Relaxed point defects in La5C2I9 (P-1)

Each is one defect in a periodic cell, named by the atoms that it adds and removes. Nearby atoms may have rearranged, and its site needn't be the most stable one. Unless it was free, the lattice is the bulk crystal's, which may come from another functional.

La in place of one C atom (C7I36La21, charge +4, atomic moments summing to 0.5 μB), loosely relaxed in r2SCAN+rVV10:
64
Lattice="7.2054 -10.0717 -0.037 8.9236 10.1048 0.0158 2.3389 2.4887 14.0031" pbc="T T T"
I 8.127 -8.445 0.269
I 9.034 1.666 0.36
I 4.99 1.639 1.035
I 12.998 1.788 0.958
I 9.453 -4.894 1.08
I 10.352 5.167 1.271
La 6.372 -6.116 1.922
La 7.203 4.028 1.945
La 15.28 0.207 2.67
La 7.255 0.188 2.836
I 10.103 -1.248 2.985
I 6.19 -3.015 3.097
I 7.029 7.095 3.233
I 1.912 -1.3 3.326
La 2.476 1.965 3.313
La 10.568 2.077 3.279
C 7.193 -7.852 3.557
C 8.073 2.289 3.572
C 7.78 -6.549 3.906
C 8.625 3.593 3.961
I 4.69 4.284 4.128
I 12.804 4.31 4.269
La 8.775 -4.497 4.434
La 9.628 5.667 4.523
I 12.986 0.405 5.019
I 4.895 0.377 5.143
La 7.15 2.772 5.758
La 15.362 2.721 5.851
I 8.284 -0.641 6.531
I 10.395 2.69 6.832
I 10.992 -3.399 6.919
I 9.536 -7.21 7.016
I 6.764 -4.324 7.005
I 11.799 6.916 6.963
I 7.681 5.657 7.133
I 8.899 9.755 7.169
La 11.751 -0.534 7.939
La 3.138 -0.138 8.117
La 8.819 1.192 9.002
I 13.433 2.128 8.988
I 5.668 2.1 9.08
La 8.745 -2.796 9.192
La 9.789 7.094 9.421
I 5.612 -1.742 9.804
C 10.119 -0.653 9.826
I 13.839 -1.925 9.915
C 10.746 9.108 10.083
C 11.299 10.413 10.44
I 11.193 -4.489 10.641
La 16.008 0.563 10.592
I 16.427 3.824 10.766
I 12.376 5.579 10.812
I 8.621 3.657 11.08
La 3.089 2.366 11.326
La 7.433 0.316 11.536
La 11.607 2.67 11.644
La 11.257 -1.526 11.929
La 11.998 8.68 12.164
I 8.131 -2.674 12.569
I 9.046 7.278 12.757
I 13.576 0.646 12.964
I 5.179 0.824 13.487
I 9.746 0.807 13.667
I 10.175 10.998 13.672
